Relaxed point defects in KSb (P21/c)

Each is one defect in a periodic cell, named by the atoms that it adds and removes. Nearby atoms may have rearranged, and its site needn't be the most stable one. Unless it was free, the lattice is the bulk crystal's, which may come from another functional.

Sb in place of one K atom (K23Sb25, charge -3, atomic moments summing to 0.5 μB), relaxed in r2SCAN+rVV10:
48
Lattice="-7.1493 6.932 -0.0085 -1.4858 0 -12.0998 -7.1493 -13.864 -0.0085" pbc="T T T"
K -7.163 -2.483 -11.788
K -7.081 -9.288 -11.602
K -6.88 4.278 -11.562
Sb -7.536 0.8 -10.978
Sb -14.109 -5.833 -10.686
Sb -7.001 -5.799 -10.581
K -11.047 -0.635 -10.131
K -4.269 -0.537 -10.079
K -11.041 -7.636 -9.976
Sb -12.03 -4.217 -9.567
Sb -4.935 -4.089 -9.545
Sb -4.512 2.858 -9.155
Sb -8.109 6.115 -8.881
Sb -7.981 -0.789 -8.64
Sb -7.931 -7.871 -8.509
K -8.852 2.667 -8.25
K -8.871 -4.228 -8.08
Sb -9.337 -10.649 -7.6
Sb -12.78 -2.288 -7.554
Sb -5.836 -2.31 -7.478
Sb -6.033 4.761 -7.54
K -13.628 -5.622 -6.71
K -5.777 -5.801 -6.531
K -5.843 1.211 -6.444
K -2.699 -1.114 -5.788
K -10.261 -7.886 -5.67
K -9.858 -1.159 -5.68
Sb -9.889 -11.475 -4.705
Sb -9.942 -4.585 -4.606
Sb -9.831 2.289 -4.631
K -6.901 -9.669 -4.152
K -6.838 -2.758 -4.036
K -6.787 4.193 -3.997
Sb -7.809 -6.182 -3.558
Sb -7.77 0.701 -3.451
Sb -7.839 -13.219 -3.426
Sb -10.75 -9.626 -2.552
Sb -3.624 -2.756 -2.64
Sb -10.849 -2.742 -2.606
K -4.512 0.699 -2.071
K -4.62 -6.254 -2.035
K -11.781 -6.245 -2.043
Sb -8.614 -8.048 -1.489
Sb -8.705 -1.182 -1.454
Sb -1.525 -1.256 -1.386
K -8.685 -4.641 -0.432
K -8.783 2.297 -0.403
K -8.587 -11.543 -0.311

One Sb vacancy (K48Sb47, charge +1), relaxed in r2SCAN+rVV10:
95
Lattice="0 13.864 0 -1.4858 6.932 -12.0998 -21.448 0 -0.0255" pbc="T T T"
K -21.408 18.377 -11.783
K -21.449 11.594 -11.745
K -14.221 11.576 -11.722
K -7.104 11.571 -11.709
K -14.245 18.502 -11.698
K -7.1 18.493 -11.686
Sb -14.242 8.091 -10.6
Sb -7.038 8.099 -10.619
Sb -21.363 14.988 -10.578
Sb -14.235 15.035 -10.623
Sb -7.037 15.045 -10.607
K -18.209 6.106 -10.081
K -18.294 13.261 -10.079
K -11.157 6.255 -10.042
K -3.937 6.271 -10.013
K -11.173 13.171 -10.037
K -3.987 13.179 -10.018
Sb -19.949 9.105 -9.733
Sb -12.163 9.708 -9.506
Sb -4.972 9.708 -9.494
Sb -12.149 16.63 -9.503
Sb -4.949 16.649 -9.496
Sb -19.354 16.683 -9.423
Sb -21.748 6.858 -9.176
Sb -15.118 6.233 -8.582
Sb -7.925 6.245 -8.609
Sb -22.169 13.086 -8.568
Sb -15.158 13.159 -8.646
Sb -7.952 13.183 -8.615
K -16.325 9.715 -8.173
K -8.94 9.707 -8.067
K -16.072 16.627 -8.054
K -8.931 16.666 -8.069
K -1.862 9.76 -8.003
K -1.799 16.517 -8.022
Sb -20.07 11.278 -7.797
Sb -20.445 4.792 -7.615
Sb -13.032 4.624 -7.492
Sb -5.835 4.651 -7.493
Sb -13.108 11.546 -7.508
Sb -5.884 11.57 -7.494
K -13.045 8.117 -6.423
K -5.855 8.102 -6.375
K -20.132 15.009 -6.388
K -12.992 14.991 -6.433
K -5.876 15.059 -6.416
K -20.08 8.084 -6.266
K -2.624 5.79 -5.8
K -17.097 5.73 -5.654
K -9.953 5.796 -5.651
K -17.037 12.669 -5.667
K -9.952 12.7 -5.655
K -2.835 12.739 -5.609
Sb -17.029 9.212 -4.577
Sb -9.908 9.251 -4.561
Sb -17.063 16.146 -4.557
Sb -9.904 16.179 -4.582
Sb -2.706 16.18 -4.564
Sb -2.731 9.252 -4.55
K -21.16 11.138 -4.096
K -21.133 4.179 -4.018
K -13.996 4.155 -4.006
K -6.877 4.184 -4.016
K -13.993 11.08 -3.994
K -6.859 11.098 -3.99
Sb -7.831 14.567 -3.467
Sb -14.972 7.613 -3.441
Sb -7.834 7.639 -3.447
Sb -0.667 7.637 -3.431
Sb -14.982 14.56 -3.447
Sb -0.646 14.574 -3.408
Sb -10.803 4.168 -2.572
Sb -3.674 4.215 -2.643
Sb -17.989 11.091 -2.615
Sb -10.803 11.112 -2.555
Sb -3.65 11.112 -2.553
Sb -17.958 4.15 -2.548
K -18.91 7.629 -2.02
K -11.765 7.636 -2.019
K -4.641 7.644 -2.031
K -11.765 14.572 -2.015
K -4.654 14.553 -2.043
K -18.938 14.6 -1.93
Sb -1.604 5.763 -1.456
Sb -15.927 12.7 -1.47
Sb -15.878 5.755 -1.443
Sb -8.731 5.776 -1.45
Sb -8.721 12.719 -1.45
Sb -1.569 12.697 -1.427
K -8.674 2.322 -0.372
K -1.698 2.321 -0.425
K -8.677 9.25 -0.361
K -1.579 9.213 -0.376
K -15.842 9.264 -0.375
K -15.798 2.312 -0.346

One K vacancy (K47Sb48, charge -1), relaxed in r2SCAN+rVV10:
95
Lattice="0 13.864 0 -1.4858 6.932 -12.0998 -21.448 0 -0.0255" pbc="T T T"
K -14.293 11.543 -11.745
K -7.088 11.557 -11.74
K -21.426 18.466 -11.719
K -14.295 18.47 -11.739
K -7.115 18.491 -11.725
Sb -14.24 15.027 -10.673
Sb -21.36 8.034 -10.622
Sb -14.224 8.086 -10.646
Sb -7.093 8.08 -10.646
Sb -21.423 15.004 -10.649
Sb -7.073 15.015 -10.643
K -18.595 12.965 -10.281
K -18.335 6.192 -10.066
K -11.189 6.233 -10.096
K -3.994 6.263 -10.086
K -11.186 13.159 -10.094
K -3.953 13.167 -10.113
Sb -4.988 9.682 -9.578
Sb -19.305 9.61 -9.495
Sb -12.155 9.716 -9.545
Sb -19.33 16.595 -9.541
Sb -12.149 16.615 -9.549
Sb -4.991 16.625 -9.539
Sb -15.217 13.171 -8.702
Sb -22.265 6.186 -8.616
Sb -15.13 6.228 -8.643
Sb -8 6.233 -8.636
Sb -22.256 13.147 -8.64
Sb -7.985 13.152 -8.647
K -16.146 9.684 -8.093
K -8.95 9.702 -8.103
K -1.775 9.716 -8.142
K -16.143 16.63 -8.12
K -8.949 16.619 -8.101
K -1.788 16.623 -8.066
Sb -5.884 11.547 -7.572
Sb -13.128 11.579 -7.569
Sb -20.184 4.585 -7.496
Sb -13.055 4.614 -7.546
Sb -5.912 4.621 -7.544
Sb -20.189 11.526 -7.526
K -13.004 8.104 -6.477
K -5.846 8.089 -6.482
K -20.134 14.995 -6.462
K -13.068 15.013 -6.483
K -5.841 14.999 -6.461
K -20.156 8.048 -6.435
K -17.098 5.758 -5.665
K -9.95 5.765 -5.677
K -2.8 5.787 -5.67
K -17.119 12.679 -5.679
K -9.973 12.709 -5.687
K -2.762 12.735 -5.682
Sb -17.093 9.202 -4.569
Sb -9.891 9.241 -4.607
Sb -2.792 9.306 -4.622
Sb -17.028 16.143 -4.601
Sb -9.888 16.161 -4.599
Sb -2.743 16.189 -4.581
K -13.992 4.127 -4.059
K -6.83 11.101 -4.052
K -21.126 4.179 -4.016
K -6.841 4.156 -4.041
K -21.153 11.11 -4.037
K -14.019 11.084 -4.043
Sb -14.953 7.629 -3.526
Sb -7.812 7.627 -3.504
Sb -0.716 7.693 -3.516
Sb -14.955 14.522 -3.494
Sb -7.804 14.552 -3.493
Sb -0.656 14.588 -3.474
Sb -17.915 4.129 -2.586
Sb -10.802 4.163 -2.599
Sb -3.657 4.193 -2.59
Sb -17.979 11.062 -2.563
Sb -10.813 11.095 -2.603
Sb -3.654 11.148 -2.579
K -11.779 7.622 -2.058
K -4.623 7.66 -2.056
K -11.776 14.556 -2.052
K -19.028 7.448 -1.962
K -18.919 14.558 -2.027
K -4.563 14.615 -1.995
Sb -15.807 5.746 -1.536
Sb -8.721 5.774 -1.495
Sb -1.596 5.846 -1.525
Sb -15.885 12.677 -1.488
Sb -8.726 12.697 -1.495
Sb -1.556 12.746 -1.466
K -15.867 2.273 -0.373
K -8.682 2.31 -0.406
K -1.177 2.561 -0.362
K -15.878 9.18 -0.398
K -8.681 9.239 -0.413
K -1.525 9.282 -0.399

One Sb vacancy (K48Sb47, charge -1), relaxed in r2SCAN+rVV10:
95
Lattice="0 13.864 0 -1.4858 6.932 -12.0998 -21.448 0 -0.0255" pbc="T T T"
K -21.427 18.458 -11.76
K -14.294 11.545 -11.711
K -7.017 11.583 -11.715
K -14.289 18.48 -11.717
K -7.123 18.516 -11.721
K -21.39 11.656 -11.502
Sb -21.383 8.099 -10.69
Sb -14.225 8.107 -10.62
Sb -6.994 8.147 -10.635
Sb -14.216 15.035 -10.637
Sb -7.081 15.015 -10.638
Sb -21.62 15.069 -10.629
K -18.366 6.209 -10.092
K -11.193 6.231 -10.068
K -3.968 6.255 -10.09
K -11.164 13.174 -10.074
K -18.469 13.16 -9.978
K -3.771 13.321 -10.041
Sb -19.395 16.591 -9.622
Sb -19.282 9.642 -9.518
Sb -12.132 9.704 -9.521
Sb -4.882 9.741 -9.533
Sb -12.131 16.635 -9.529
Sb -5.029 16.651 -9.54
Sb -22.247 6.25 -8.642
Sb -15.139 6.244 -8.628
Sb -7.971 6.301 -8.648
Sb -15.15 13.185 -8.645
Sb -7.947 13.166 -8.623
K -1.857 16.809 -8.172
K -16.186 9.745 -8.061
K -8.921 9.743 -8.097
K -16.209 16.649 -8.107
K -8.944 16.649 -8.097
K -1.662 9.618 -7.992
Sb -20.186 4.565 -7.555
Sb -5.8 11.615 -7.552
Sb -13.062 4.624 -7.524
Sb -5.923 4.654 -7.536
Sb -13.063 11.577 -7.534
Sb -20.138 11.362 -7.407
K -20.476 14.77 -6.859
K -5.821 8.122 -6.456
K -13.056 15.047 -6.455
K -20.035 8.011 -6.423
K -13.049 8.109 -6.434
K -5.855 15.05 -6.435
K -2.766 5.749 -5.676
K -9.948 5.783 -5.679
K -2.721 12.585 -5.668
K -17.213 12.733 -5.675
K -9.981 12.736 -5.676
K -17.097 5.785 -5.635
Sb -2.755 16.142 -4.654
Sb -17.03 9.231 -4.551
Sb -9.878 9.248 -4.602
Sb -2.774 9.192 -4.551
Sb -17.095 16.205 -4.574
Sb -9.893 16.177 -4.592
K -21.108 4.095 -4.073
K -14.023 4.186 -4.008
K -6.847 4.169 -4.025
K -21.055 10.997 -4.043
K -14.042 11.117 -4.036
K -6.848 11.107 -4.04
Sb -0.661 14.52 -3.596
Sb -7.8 7.637 -3.492
Sb -0.684 7.579 -3.477
Sb -14.977 14.607 -3.503
Sb -7.817 14.564 -3.483
Sb -14.949 7.619 -3.433
Sb -3.651 4.126 -2.612
Sb -10.789 4.17 -2.582
Sb -17.895 11.116 -2.556
Sb -10.81 11.099 -2.598
Sb -3.679 11.093 -2.583
Sb -17.978 4.199 -2.539
K -18.928 14.545 -2.077
K -4.608 14.566 -2.06
K -11.769 7.63 -2.044
K -4.61 7.596 -2.024
K -11.798 14.568 -2.039
K -18.963 7.684 -1.92
Sb -1.578 5.727 -1.47
Sb -8.704 5.783 -1.483
Sb -15.827 12.74 -1.48
Sb -8.733 12.709 -1.485
Sb -1.566 12.708 -1.548
Sb -15.878 5.771 -1.42
K -1.466 2.29 -0.452
K -15.882 2.304 -0.367
K -8.65 2.323 -0.382
K -15.867 9.226 -0.362
K -8.695 9.245 -0.405
K -1.488 9.275 -0.432
